Relaxed surfaces of AlMgVO4 (Imma)

Miller indices refer to the conventional cell with roughly a = 5.8 Å, b = 5.9 Å, c = 8.2 Å. A slab's termination, or an adsorbate's site, needn't be the most stable one. Unless it was free, the lattice is the bulk crystal's, which may come from another functional.

A (013) slab (20 Al, 20 Mg, 80 O and 20 V atoms), relaxed in r2SCAN:
140
Lattice="10.0976 0 0 -3.2696 11.0315 0 0 0 27.1952" pbc="T T F"
V 8.409 2.393 7.41
O 7.598 0.745 7.71
O 6.886 3.418 7.702
O 5.227 5.822 7.798
O 5.09 8.725 7.858
O 1.754 3.573 8.009
O 0.001 9.019 7.992
O 2.568 0.769 8.132
O 0.88 6.326 8.183
Mg 3.642 4.235 8.271
Mg 1.795 9.493 8.409
V 6.159 1.805 8.536
V 4.595 7.281 8.556
Al 1.234 1.922 8.658
Al 0.382 4.628 8.666
Mg 6.839 5.078 8.716
Al -0.591 7.427 8.711
Al -1.337 10.066 8.696
Mg 5.335 10.456 8.74
O -0.459 2.877 8.83
O 0.359 0.148 8.999
O -1.335 5.639 9.01
O -2.113 8.415 9.052
O 5.315 0.144 9.306
O 4.529 2.782 9.288
O 2.917 8.227 9.326
O 3.479 5.683 9.515
V 3.581 1.098 9.762
V 1.865 6.597 9.862
O 1.814 1.999 10.367
O 6.76 2.016 10.45
O 0.889 4.845 10.39
O 0.166 7.505 10.421
O 5.123 7.484 10.436
O -0.643 10.458 10.379
O 4.416 10.292 10.546
O 5.999 4.796 10.568
Mg 8.637 2.588 10.669
Mg 7.003 8.095 10.693
Al 6.088 0.311 11.034
V 0.984 0.328 11.077
Al 5.261 3.077 11.059
V -0.679 5.823 11.088
Al 4.387 5.817 11.122
Al 3.614 8.586 11.059
O 4.536 1.352 11.538
Mg 1.917 3.596 11.454
Mg 0.276 9.135 11.465
O 2.871 6.918 11.629
O 2.15 9.664 11.622
O 3.776 4.111 11.694
O 9.551 1.308 11.832
O 8.67 4.154 11.842
O 7.064 9.691 11.84
O 7.885 6.796 11.867
V 6.949 5.075 12.306
V 5.341 10.607 12.285
O 6.888 0.471 12.783
O 6.001 3.374 12.818
O 5.227 5.977 12.816
O 4.384 8.909 12.786
O 1.689 0.526 13.001
O 0.04 6.023 13.004
O 0.961 3.3 13.148
O -0.669 8.83 13.141
Mg 3.564 1.094 13.266
Mg 1.907 6.588 13.31
Al 0.209 1.58 13.597
Al -0.616 4.329 13.596
V 4.437 4.326 13.623
Al -1.426 7.096 13.598
Al -2.236 9.863 13.599
V 2.808 9.866 13.572
Mg 6.951 2.067 13.929
Mg 5.338 7.604 13.885
O 6.285 10.892 14.047
O 7.915 5.362 14.054
O 8.827 2.634 14.194
O 7.206 8.169 14.191
O 3.627 2.689 14.412
O 2.862 5.283 14.408
O 2.018 8.215 14.379
O 1.245 10.818 14.377
V 1.904 3.585 14.91
V 0.297 9.117 14.889
O -0.639 7.396 15.328
O 0.964 1.852 15.363
O 0.181 4.501 15.355
O -1.424 10.038 15.353
O 3.469 10.081 15.501
O 5.096 4.528 15.573
O 4.374 7.274 15.566
O 5.979 1.808 15.657
Mg 6.97 5.057 15.729
Mg 5.329 10.596 15.741
Al 5.254 0.084 16.136
V -0.567 2.833 16.118
Al 3.631 5.606 16.136
V -2.173 8.369 16.107
Al 2.858 8.375 16.073
Al 4.427 2.849 16.161
Mg 1.878 0.572 16.525
Mg 0.243 6.097 16.502
O 2.829 3.9 16.648
O 1.247 9.396 16.627
O 3.755 1.145 16.745
O 8.701 1.162 16.828
O 7.888 3.735 16.816
O 2.123 6.708 16.759
O 7.079 6.687 16.774
O 6.356 9.347 16.805
V 5.381 7.595 17.333
V 6.935 2.062 17.433
O 3.766 8.509 17.68
O 5.986 0.379 17.907
O 5.2 3.017 17.889
O 4.329 5.965 17.869
O -0.74 5.778 18.143
O 0.058 3.013 18.195
O -1.517 8.553 18.185
O 0.876 0.284 18.365
Al 9.281 1.238 18.537
Mg 1.91 3.736 18.455
Al 8.583 4.126 18.499
Al 7.837 6.765 18.484
Mg 0.407 9.114 18.479
Al 6.864 9.564 18.528
V 2.651 6.911 18.639
V 4.357 1.356 18.66
Mg 5.451 4.699 18.786
Mg 3.603 9.957 18.924
O 6.365 7.867 19.012
O 7.947 2.392 19.063
O 7.244 5.173 19.203
O 5.492 10.619 19.186
O 2.156 5.467 19.337
O 2.019 8.37 19.398
O 2.917 2.414 19.485
O 0.36 10.774 19.493
V 2.106 0.767 19.785

A (001) slab (12 Al, 12 Mg, 48 O and 12 V atoms), relaxed in r2SCAN with the first 30 atoms held:
84
Lattice="5.8123 0 0 0 11.5058 0 0 0 27.1876" pbc="T T F"
Mg 1.453 5.733 11.489
Mg 1.453 11.486 11.489
O 4.359 1.501 12.367
O 4.359 4.211 12.359
O 4.359 7.254 12.367
O 4.359 9.963 12.359
V 0 2.855 12.544
V 2.906 2.855 12.544
V 0 8.608 12.544
V 2.906 8.608 12.544
O 1.453 1.5 12.729
O 1.453 4.21 12.721
O 1.453 7.253 12.729
O 1.453 9.963 12.721
Mg 4.359 5.731 13.599
Mg 4.359 11.484 13.599
Al 1.453 1.414 14.649
O 0.172 2.854 14.589
O 2.734 2.854 14.589
Al 1.453 4.29 14.649
Al 1.453 7.167 14.649
O 0.172 8.607 14.589
O 2.734 8.607 14.589
Al 1.453 10.043 14.649
O 0.172 5.726 14.709
O 2.734 5.726 14.709
O 0.172 11.479 14.709
O 2.734 11.479 14.709
Mg 4.359 2.849 15.698
Mg 4.359 8.602 15.698
O 1.418 1.212 8.141
O 1.418 4.504 8.141
Mg 5.471 8.612 8.077
O 1.24 7.156 8.193
O 1.241 10.066 8.192
V 5.775 0.086 8.407
V 5.775 5.63 8.408
V 2.806 5.779 8.406
V 2.806 11.442 8.405
O 4.308 7.111 8.516
O 4.308 10.111 8.518
O 4.25 1.23 8.554
O 4.25 4.487 8.56
Mg 1.449 2.858 9.238
Mg 1.71 8.611 9.427
Al 4.326 1.446 10.413
Al 4.325 4.274 10.422
O 5.618 5.731 10.402
O 3.057 5.79 10.401
O 5.697 8.612 10.402
O 3.057 11.436 10.4
O 5.617 11.495 10.401
O 3.027 2.857 10.507
O 5.624 2.859 10.462
Al 4.386 7.155 10.452
Al 4.384 10.07 10.458
O 3.173 8.61 10.568
O 1.454 7.114 16.586
O 1.454 10.094 16.587
O 1.454 1.278 16.668
O 1.454 4.424 16.67
V 0.016 5.747 16.734
V 2.891 5.747 16.735
V 0.016 11.459 16.734
V 2.891 11.459 16.735
O 4.36 1.316 16.857
O 4.36 4.383 16.857
O 4.36 7.075 16.897
O 4.36 10.131 16.897
Mg 1.453 8.603 18.006
Al 4.36 1.48 18.686
Al 4.36 4.219 18.686
Al 4.359 7.227 18.743
Al 4.359 9.979 18.742
O 3.1 0.084 18.822
O 5.619 0.084 18.821
Mg 1.454 1.39 18.762
Mg 1.454 4.311 18.763
O 3.101 5.616 18.822
O 5.619 5.616 18.821
O 3.149 8.603 18.948
O 5.57 8.603 18.948
O 3.063 2.85 18.988
O 5.657 2.85 18.988

A (121) slab (12 Al, 12 Mg, 48 O and 12 V atoms, net moment 0.5 μB), relaxed in r2SCAN with the first 37 atoms held:
84
Lattice="5.8649 0 0 -2.6445 9.6828 0 0 0 29.4704" pbc="T T F"
Al 4.51 3.139 11.747
O 3.214 4.48 12.237
O -0.02 4.415 12.277
O 1.85 9.486 12.383
O -1.212 9.378 12.531
Mg 1.711 7.554 12.676
Al 0.052 0.958 12.987
V 2.985 0.958 12.987
V -1.27 5.799 12.987
Mg 1.614 4.045 13.298
O 4.537 2.22 13.442
O 1.475 2.113 13.59
O 0.111 7.119 13.737
O 3.345 7.183 13.697
Al -1.185 8.459 14.226
O 0.163 0.117 14.715
O 2.795 0.053 14.755
O -1.2 5.123 14.862
O 1.603 5.016 15.009
Mg 4.525 3.192 15.154
V 1.545 1.437 15.465
Al 0.222 6.278 15.465
V 3.155 6.278 15.465
Mg 1.784 9.365 15.776
O -1.158 7.541 15.921
O 1.645 7.433 16.069
O 0.295 2.821 16.175
O 2.926 2.756 16.215
Al 1.63 4.097 16.704
O 0.334 5.438 17.194
O 2.965 5.373 17.234
O 1.614 0.761 17.34
O 4.417 0.653 17.488
Mg -1.169 8.512 17.632
V 0.105 1.916 17.944
Al 3.037 1.916 17.944
V 1.715 6.757 17.944
O -0.452 4.499 7.259
O -1.162 8.47 7.473
O 1.669 8.521 7.671
Mg -1.275 6.463 7.751
V 1.198 4.871 8.044
V -2.596 9.538 8.044
Al 0.206 9.536 8.207
Mg 4.522 3.156 8.344
O 1.521 1.122 8.48
O 4.312 1.218 8.556
O 2.931 6.104 8.74
O 0.332 6.392 8.855
Al 1.739 7.5 9.298
O 1.661 4.105 9.831
O 3.05 8.763 9.842
O 0.426 8.84 9.883
O 4.471 4.04 10.066
Mg 1.557 2.164 10.155
V 4.459 0.515 10.477
V 0.186 5.314 10.507
Al 3.09 5.289 10.478
Mg -1.193 8.369 10.854
O 1.756 6.544 10.985
O -1.347 6.444 11.123
O 3.187 1.859 11.221
O -0.037 1.817 11.267
Mg -1.251 5.011 18.195
O 1.674 3.181 18.408
O 4.43 3.084 18.542
O 3.076 8.142 18.616
O 0.431 8.086 18.721
Al 1.743 9.416 19.192
O 3.142 1.094 19.682
O -0.119 0.949 19.77
O -1.258 6.024 19.917
O 1.903 6.111 19.895
Mg 1.908 4.133 20.184
Al 3.271 7.365 20.24
V 4.621 2.454 20.34
Mg 1.555 0.45 20.532
V 0.346 7.235 20.702
O 1.797 8.416 20.848
O 0.236 3.588 20.973
O -1.236 8.312 21.002
O 3.549 3.829 21.254
Al -0.891 4.879 21.287
O 0.068 6.171 22.048

A (001) slab (24 Al, 24 Mg, 96 O and 24 V atoms), relaxed in r2SCAN with the first 60 atoms held:
168
Lattice="11.5058 0 0 0 11.6246 0 0 0 27.1876" pbc="T T F"
Mg 2.863 1.453 11.489
Mg 8.616 1.453 11.489
Mg 2.863 7.265 11.489
Mg 8.616 7.265 11.489
O 1.341 4.359 12.359
O 4.385 4.359 12.367
O 7.094 4.359 12.359
O 10.138 4.359 12.367
O 1.341 10.171 12.359
O 4.385 10.171 12.367
O 7.094 10.171 12.359
O 10.138 10.171 12.367
V 5.739 0 12.544
V 11.492 0 12.544
V 5.739 2.906 12.544
V 11.492 2.906 12.544
V 5.739 5.812 12.544
V 11.492 5.812 12.544
V 5.739 8.718 12.544
V 11.492 8.718 12.544
O 1.34 1.453 12.721
O 4.384 1.453 12.729
O 7.093 1.453 12.721
O 10.137 1.453 12.729
O 1.34 7.265 12.721
O 4.384 7.265 12.729
O 7.093 7.265 12.721
O 10.137 7.265 12.729
Mg 2.862 4.359 13.599
Mg 8.615 4.359 13.599
Mg 2.862 10.171 13.599
Mg 8.615 10.171 13.599
O 5.737 0.172 14.589
O 11.49 0.172 14.589
Al 1.421 1.453 14.649
Al 4.297 1.453 14.649
Al 7.174 1.453 14.649
Al 10.05 1.453 14.649
O 5.737 2.734 14.589
O 11.49 2.734 14.589
O 5.737 5.985 14.589
O 11.49 5.985 14.589
Al 1.421 7.265 14.649
Al 4.297 7.265 14.649
Al 7.174 7.265 14.649
Al 10.05 7.265 14.649
O 5.737 8.546 14.589
O 11.49 8.546 14.589
O 2.857 0.172 14.709
O 8.61 0.172 14.709
O 2.857 2.734 14.709
O 8.61 2.734 14.709
O 2.857 5.985 14.709
O 8.61 5.985 14.709
O 2.857 8.546 14.709
O 8.61 8.546 14.709
Mg 5.733 4.359 15.698
Mg 11.486 4.359 15.698
Mg 5.733 10.171 15.698
Mg 11.486 10.171 15.698
O 1.458 1.427 8.189
O 4.306 1.431 8.189
O 7.211 1.427 8.189
O 10.059 1.431 8.189
O 1.615 7.268 8.227
O 4.132 7.269 8.17
O 7.368 7.268 8.227
O 9.885 7.269 8.17
V 2.888 5.843 8.391
V 8.641 5.843 8.391
V 2.879 8.686 8.388
V 8.632 8.686 8.388
V 2.878 0.12 8.526
V 8.63 0.12 8.526
V 2.88 2.796 8.457
V 8.632 2.796 8.457
Mg 0.003 2.904 8.512
Mg 5.756 2.905 8.512
O 1.533 4.26 8.536
O 4.22 4.259 8.527
O 7.286 4.26 8.536
O 9.973 4.259 8.527
O 1.538 10.269 8.53
O 4.208 10.273 8.527
O 7.29 10.269 8.53
O 9.961 10.273 8.527
Mg 0.001 11.606 8.497
Mg 5.754 11.606 8.497
Mg 5.743 7.251 9.28
Mg 11.496 7.251 9.28
O 2.87 3.088 10.42
O 8.622 3.088 10.42
O 2.868 5.635 10.377
O 8.621 5.635 10.377
O 2.867 8.899 10.38
O 8.62 8.899 10.38
O 2.867 11.446 10.42
O 8.62 11.446 10.42
O 5.744 3.141 10.489
O 11.497 3.141 10.489
Al 1.425 4.38 10.461
Al 4.311 4.375 10.46
Al 7.178 4.38 10.461
Al 10.064 4.375 10.46
O 5.738 5.681 10.507
O 11.491 5.681 10.507
O 5.738 8.837 10.496
O 11.491 8.837 10.496
Al 1.412 10.127 10.461
Al 4.322 10.131 10.46
Al 7.165 10.127 10.461
Al 10.075 10.131 10.46
O 5.743 11.374 10.485
O 11.496 11.374 10.485
O 1.414 1.453 16.551
O 4.092 1.453 16.626
O 7.167 1.453 16.551
O 9.845 1.453 16.626
O 1.549 7.265 16.638
O 4.281 7.265 16.615
O 7.302 7.265 16.638
O 10.034 7.265 16.615
V 2.783 0.06 16.739
V 8.535 0.06 16.739
V 2.783 2.846 16.739
V 8.536 2.846 16.739
V 2.919 5.822 16.765
V 8.672 5.822 16.765
V 2.919 8.709 16.765
V 8.672 8.709 16.765
O 4.215 4.318 16.89
O 9.967 4.318 16.89
O 1.529 4.401 16.867
O 7.281 4.401 16.867
O 1.529 10.129 16.867
O 7.282 10.129 16.867
O 4.215 10.212 16.89
O 9.967 10.212 16.89
Mg 0.066 7.265 18.006
Mg 5.818 7.265 18.006
Mg 0.633 1.453 18.55
Mg 6.386 1.453 18.55
Al 4.496 4.435 18.708
Al 10.249 4.435 18.708
Al 1.555 4.459 18.709
Al 7.308 4.459 18.709
Al 1.555 10.072 18.709
Al 4.496 10.096 18.708
Al 7.308 10.072 18.709
Al 10.249 10.096 18.708
O 2.198 0.096 18.821
O 7.95 0.096 18.821
O 2.198 2.81 18.82
O 7.951 2.811 18.82
O 3.024 5.416 18.872
O 8.777 5.416 18.871
O 0.144 5.489 18.936
O 5.897 5.489 18.936
O 0.144 9.041 18.936
O 5.897 9.041 18.936
O 3.024 9.115 18.872
O 8.777 9.115 18.872
O 5.055 0.041 19.182
O 10.808 0.041 19.182
Mg 3.661 1.453 19.233
Mg 9.413 1.453 19.233
O 5.055 2.865 19.182
O 10.808 2.865 19.182

A (121) slab (24 Al, 24 Mg, 96 O and 24 V atoms), relaxed in r2SCAN:
168
Lattice="10.0374 0 0 3.0904 11.3153 0 0 0 29.4305" pbc="T T F"
Al 5.132 6.186 7.496
O 5.897 4.591 7.745
O 7.842 10.113 7.78
O 5.984 1.487 7.856
O 11.835 7.034 7.918
O 6.598 7.086 7.887
O 10.12 1.404 7.982
O 10.949 4.347 8.135
O 12.51 10.008 8.168
Mg 8.219 1.941 8.288
Mg 10.104 7.68 8.399
V 1.508 2.523 8.543
V 3.144 8.281 8.47
V 8.962 11.152 8.496
V 7.388 5.421 8.601
Mg 5.118 3.066 8.715
Al 2.317 5.423 8.656
Mg 6.661 8.84 8.713
Al 3.867 11.156 8.717
O 3.999 6.354 8.914
O 2.308 0.806 9.043
O 3.22 3.714 9.029
O 4.782 9.418 9.038
O 9.125 6.202 9.157
O 8.335 3.673 9.261
O 9.936 9.376 9.287
O 7.663 0.462 9.377
Al 9.971 4.563 9.727
Al 11.55 10.207 9.839
O 10.847 2.986 10.336
O 1.577 5.5 10.322
O 2.402 8.572 10.306
O 8.343 11.159 10.338
O 6.769 5.456 10.404
O 3.123 11.105 10.391
O 7.513 8.44 10.508
Mg 3.38 0.461 10.643
O 5.951 2.809 10.551
Mg 4.936 6.107 10.685
V 2.535 3.765 10.95
Al 7.521 3.775 10.991
V 8.295 6.643 10.969
V 4.099 9.401 10.954
Al 9.078 9.463 10.998
V 6.79 0.965 11.059
Mg 10.113 1.488 11.348
O 9.079 4.838 11.435
Mg 11.65 7.142 11.373
O 10.634 10.406 11.523
O 8.286 2.129 11.622
O 9.816 7.768 11.584
O 4.181 4.623 11.701
O 5.733 10.271 11.702
O 3.439 2.09 11.751
O 5.003 7.731 11.752
Al 5.051 3 12.216
Al 6.611 8.66 12.235
O 8.223 9.57 12.698
O 5.924 1.384 12.783
O 6.711 3.889 12.757
O 7.509 7.035 12.756
O 1.858 3.89 12.856
O 3.436 9.522 12.851
O 1.012 1.239 13.046
O 2.579 6.85 13.036
Mg 10.071 4.556 13.136
Mg 11.653 10.194 13.172
Al 2.59 2.219 13.455
V 7.605 2.237 13.491
V 3.363 5.043 13.49
Al 4.16 7.877 13.489
V 9.161 7.892 13.467
V 4.922 10.706 13.493
Mg 6.709 5.574 13.785
Mg 8.253 11.206 13.782
O 4.162 3.242 13.937
O 5.735 8.858 13.933
O 3.337 0.54 14.07
O 4.885 6.196 14.103
O 8.504 0.571 14.194
O 9.296 3.093 14.196
O 10.074 6.199 14.222
O 10.836 8.715 14.16
Al 10.155 1.44 14.715
Al 11.701 7.098 14.715
O 1.769 2.309 15.236
O 3.29 7.996 15.209
O 4.068 11.103 15.234
O 2.528 5.481 15.271
O 8.479 8 15.328
O 6.937 2.34 15.361
O 7.629 5.338 15.497
O 9.202 10.954 15.493
Mg 5.111 2.99 15.649
Mg 6.655 8.622 15.646
V 2.668 0.644 15.94
V 8.442 3.49 15.937
Al 9.204 6.319 15.941
V 10.001 9.153 15.94
Al 7.684 0.661 15.975
V 4.203 6.304 15.963
Mg 1.711 4.002 16.259
Mg 3.294 9.639 16.294
O 9.261 1.642 16.385
O 10.786 7.346 16.395
O 4.35 1.496 16.648
O 9.929 4.674 16.579
O 11.506 10.305 16.575
O 5.141 4.626 16.733
O 5.855 7.161 16.675
O 6.653 10.307 16.673
Al 6.754 5.536 17.196
Al 8.314 11.196 17.214
O 6.835 0.79 17.68
O 7.631 3.925 17.729
O 8.362 6.465 17.678
O 9.183 9.573 17.73
O 1.988 0.751 17.808
O 3.548 6.428 17.847
O 2.73 3.79 17.908
O 4.285 9.357 17.995
Mg 10.198 1.392 18.082
Mg 11.751 7.054 18.057
V 3.484 1.915 18.372
Al 4.286 4.732 18.433
Al 5.843 10.421 18.439
V 9.265 4.795 18.476
V 5.069 7.553 18.461
V 10.829 10.43 18.48
Mg 8.428 8.089 18.745
Mg 6.894 2.42 18.787
O 4.322 0.071 18.88
O 5.851 5.756 18.922
O 10.242 3.091 19.039
O 6.595 8.739 19.026
O 5.022 3.037 19.093
O 10.962 5.624 19.124
O 11.787 8.696 19.109
O 12.554 11.21 19.095
Al 1.815 3.989 19.592
Al 3.393 9.633 19.703
O 2.611 2.418 20.054
O 3.429 4.82 20.144
O 5.029 10.523 20.17
O 4.239 7.994 20.274
O 7.965 2.075 20.387
O 8.582 4.777 20.392
O 10.144 10.482 20.401
O 9.365 7.842 20.516
Al 9.497 3.039 20.714
Mg 6.703 5.355 20.717
Mg 8.246 11.129 20.715
V 5.976 8.774 20.83
Al 11.047 8.772 20.775
V 8.766 0.357 20.888
V 4.403 3.044 20.934
V 10.22 5.914 20.961
Mg 3.26 6.516 21.031
Mg 2.054 0.939 21.142
O 10.892 4.188 21.263
O 12.452 9.848 21.296
O 10.191 1.477 21.449
O 6.766 7.109 21.543
O 11.566 7.162 21.513
O 4.292 1.394 21.574
O 5.523 4.082 21.651
O 7.467 9.604 21.686
Al 8.232 8.01 21.934

A (103) slab (24 Al, 24 Mg, 96 O and 24 V atoms), relaxed in r2SCAN:
168
Lattice="10.0374 0 0 -3.3657 11.1267 0 0 0 29.6826" pbc="T T F"
Al 5.864 9.254 7.554
O -0.187 2.73 7.854
O 2.372 8.277 7.873
O 7.384 8.449 7.945
O 6.595 10.824 7.895
O 3.908 2.77 7.967
O -0.8 5.891 7.998
O 1.401 11.097 8.103
O 3.187 5.545 8.207
Mg 1.876 2.326 8.265
Mg 0.43 7.556 8.276
V 3.835 7.258 8.488
V 2.893 10.009 8.478
V 5.401 1.741 8.571
Al -0.222 4.325 8.565
V 4.663 4.398 8.609
Mg 9.01 1.205 8.716
Mg 7.521 6.667 8.734
Al -2.001 10.013 8.701
O 6.248 3.41 8.945
O 4.695 9.04 8.928
O 2.221 0.523 9.151
O 7.085 0.66 9.15
O 5.575 6.163 9.17
O -0.372 9.208 9.163
O 1.431 3.954 9.329
Al 0.496 10.799 9.748
O 1.031 6.617 9.835
Al 2.359 5.375 9.994
O -0.97 4.32 10.283
O 2.176 9.969 10.333
O 4.798 1.285 10.366
O 3.978 4.442 10.443
O 3.44 6.927 10.422
O -2.672 9.837 10.417
O -0.265 1.49 10.617
Mg 7.221 3.703 10.678
O -1.918 7.015 10.652
Mg 5.513 9.249 10.728
Al 6.433 0.425 10.98
Al 4.925 6.024 11.001
V 1.353 0.468 11.06
V 0.553 3.315 11.113
V -0.232 6.056 11.111
V -1.126 8.747 11.11
Mg 2.129 8.173 11.229
Mg 3.877 2.709 11.394
O -0.338 10.574 11.449
O 7.244 2.018 11.68
O 1.436 4.972 11.655
O 6.393 5.146 11.74
O 4.623 10.705 11.668
O 2.042 2.165 11.812
O 5.665 7.598 11.789
O 0.352 7.807 11.975
Al 8.879 1.192 12.286
Al 7.269 6.739 12.366
O 5.678 0.212 12.777
O 4.041 5.763 12.833
O 0.469 0.356 12.903
O -0.272 2.79 12.922
O -1.134 5.895 12.929
O -1.926 8.335 12.965
O 2.961 8.486 13.075
O 4.698 2.95 13.156
Mg 0.478 10.767 13.234
Mg 2.219 5.249 13.392
V 6.344 1.915 13.544
V 4.672 7.473 13.539
V 3.804 10.207 13.497
Al 1.321 1.937 13.594
V 5.524 4.737 13.589
Al -0.351 7.504 13.661
Mg -1.169 4.201 13.945
Mg -2.878 9.777 13.873
O 7.981 0.887 13.956
O 6.376 6.446 14.032
O 2.914 1.059 14.25
O 2.185 3.514 14.291
O 7.021 3.617 14.321
O 1.234 6.663 14.332
O 5.329 9.212 14.274
O 0.476 9.124 14.365
Al 3.812 2.67 14.843
Al 2.129 8.233 14.845
O 3.782 7.343 15.326
O 0.602 1.723 15.366
O 5.438 1.826 15.397
O 4.709 4.281 15.438
O -1.069 7.257 15.417
O 3.024 9.804 15.359
Mg 8.792 1.138 15.742
O -0.357 4.454 15.731
O -2.118 10.02 15.659
Mg 7.137 6.692 15.816
Al 4.608 8.963 16.03
V 2.1 0.602 16.1
V 1.279 3.426 16.144
Al 6.304 3.404 16.093
V 0.454 6.26 16.192
V -0.413 8.996 16.154
Mg 5.403 0.091 16.294
O 2.926 2.391 16.529
Mg 3.78 5.7 16.457
O 1.297 7.981 16.618
O 6.182 8.132 16.725
O 7.896 2.549 16.766
O 7.156 4.984 16.783
O 5.39 10.572 16.761
O 1.946 5.128 16.917
O 0.215 10.706 16.858
Al 7.025 9.726 17.324
Al 8.781 4.149 17.399
O 3.903 8.659 17.716
O 1.228 0.194 17.947
O 5.586 3.178 17.873
O -1.406 8.868 17.903
O 6.18 0.37 18.034
O 0.377 3.325 18.006
O -0.366 5.766 18.02
O 4.594 5.889 18.244
Mg 3.758 2.627 18.279
Mg 2.129 8.29 18.465
V 7.07 2.025 18.576
V 6.274 4.875 18.627
V 5.383 7.719 18.58
V 4.485 10.409 18.577
Al 1.185 4.919 18.711
Al -0.679 10.441 18.704
Mg 0.384 1.634 18.992
Mg -1.254 7.221 18.968
O 6.172 9.451 19.036
O 7.89 3.849 19.068
O 3.641 0.908 19.25
O 2.827 4.036 19.319
O 6.931 6.633 19.269
O 0.824 9.55 19.269
O 8.587 1.014 19.399
O 2.095 6.49 19.361
Al 1.897 11.1 19.69
O 3.223 9.854 19.86
Al 3.77 5.665 19.953
O 6.196 1.377 20.368
O 0.539 4.687 20.529
O 5.412 4.824 20.534
O 4.632 7.258 20.531
O -1.316 10.292 20.512
O 1.341 1.926 20.725
O -0.427 7.438 20.767
Mg 8.668 4.134 20.965
Al 6.266 6.456 20.987
Mg 6.787 9.799 20.953
V 2.958 0.997 21.075
Al 7.853 1.01 21.122
V 2.252 3.549 21.083
V 1.376 6.434 21.215
V 0.439 9.219 21.196
Mg 5.78 3.025 21.423
Mg 3.835 8.911 21.413
O 1.026 10.922 21.511
O 2.853 5.343 21.588
O 3.797 2.6 21.699
O 6.917 8.016 21.746
O 5.067 10.572 21.69
O 7.829 2.608 21.825
O 7.71 5.641 21.785
O 1.891 8.189 21.81
Al -1.599 7.211 22.134
